Relaxed surfaces of CuNi2N3Li6 (P-31m)

Miller indices refer to the conventional cell with roughly a = 6.5 Å, c = 3.5 Å. A slab's termination, or an adsorbate's site, needn't be the most stable one. Unless it was free, the lattice is the bulk crystal's, which may come from another functional.

A (11-20) slab (4 Cu, 24 Li, 12 N and 8 Ni atoms, net moment 1.6 μB), relaxed in r2SCAN with the first 18 atoms held:
48
Lattice="3.5306 0 0 0 11.1815 0 0 0 25.993" pbc="T T F"
N 0 0 11.383
Cu 1.765 0 11.383
N 0 3.727 11.383
Ni 1.765 3.727 11.383
N 0 7.454 11.383
Ni 1.765 7.454 11.383
Li 3.133 1.856 12.454
Li 3.133 5.591 12.467
Li 3.133 9.326 12.454
Li 0.397 0 13.526
Li 0.397 3.735 13.539
Li 0.397 7.447 13.539
N 0 1.864 14.61
Ni 1.765 1.864 14.61
N 0 5.591 14.61
Cu 1.765 5.591 14.61
N 0 9.318 14.61
Ni 1.765 9.318 14.61
Li 0.09 0 7.061
Li 0.096 3.728 7.085
Li 0.096 7.454 7.085
Cu 1.728 5.591 7.912
Ni 1.73 1.857 8.079
N 3.494 1.861 8.123
Ni 1.73 9.324 8.079
N 3.494 9.321 8.123
N 3.492 5.591 8.198
Li 3.117 0 9.265
Li 3.038 3.769 9.25
Li 3.038 7.413 9.25
Li 0.421 1.879 10.29
Li 0.5 5.591 10.255
Li 0.421 9.303 10.29
Li 3.03 0 15.738
Li 3.11 3.712 15.703
Li 3.11 7.47 15.703
Li 0.493 1.822 16.743
Li 0.413 5.591 16.728
Li 0.493 9.36 16.743
N 0.039 0 17.795
N 0.036 3.73 17.87
Ni 1.801 3.734 17.914
Ni 1.801 7.448 17.914
N 0.036 7.451 17.87
Cu 1.803 0 18.081
Li 3.435 1.863 18.908
Li 3.44 5.591 18.932
Li 3.435 9.318 18.908

A (21-30) slab (5 Cu, 30 Li, 15 N and 10 Ni atoms, net moment 2.2 μB), relaxed in r2SCAN with the first 20 atoms held:
60
Lattice="3.5306 0 0 0 17.08 0 0 0 25.3983" pbc="T T F"
Li 3.133 3.245 11.287
Li 0.397 8.94 11.296
N 0 14.64 11.29
Ni 1.765 14.64 11.29
Li 0.397 5.295 11.998
N 0 10.98 11.995
Ni 1.765 10.98 11.995
Li 3.133 16.68 11.989
Li 0.397 1.625 12.69
N 0 7.32 12.699
Cu 1.765 7.32 12.699
Li 3.133 13.015 12.708
N 0 3.66 13.403
Ni 1.765 3.66 13.403
Li 3.133 9.345 13.401
Li 0.397 15.04 13.409
N 0 0 14.108
Ni 1.765 0 14.108
Li 3.133 5.7 14.102
Li 0.397 11.395 14.111
Li 0.014 13.646 7.09
Li 0.072 10.102 7.789
Ni 1.672 15.578 7.861
N 3.439 15.565 7.871
Li 3.316 0.444 8.198
Cu 1.716 12.059 8.274
Li 0.081 6.53 8.464
N 3.481 12.098 8.552
Li 0.122 3.104 9.134
Ni 1.724 8.501 9.137
N 3.489 8.517 9.179
Li 3.121 14.062 9.256
Ni 1.754 4.95 9.841
N 3.518 4.963 9.896
Li 3.063 10.569 9.91
Li 0.299 16.184 9.9
Cu 1.736 1.3 10.166
N 3.501 1.25 10.407
Li 3.161 6.938 10.629
Li 0.526 12.53 10.571
Li 3.005 2.11 14.827
Li 0.37 7.702 14.77
N 0.03 13.39 14.991
Cu 1.795 13.34 15.233
Li 0.468 4.071 15.489
N 0.012 9.676 15.503
Li 3.231 15.536 15.498
Ni 1.776 9.69 15.557
Li 0.41 0.578 16.142
N 0.042 6.123 16.219
Ni 1.806 6.138 16.261
Li 3.409 11.536 16.264
N 0.05 2.542 16.846
Li 3.45 8.11 16.934
Cu 1.815 2.581 17.124
Li 0.214 14.196 17.2
Ni 1.858 16.142 17.537
N 0.092 16.155 17.527
Li 3.459 4.538 17.609
Li 3.517 0.994 18.309
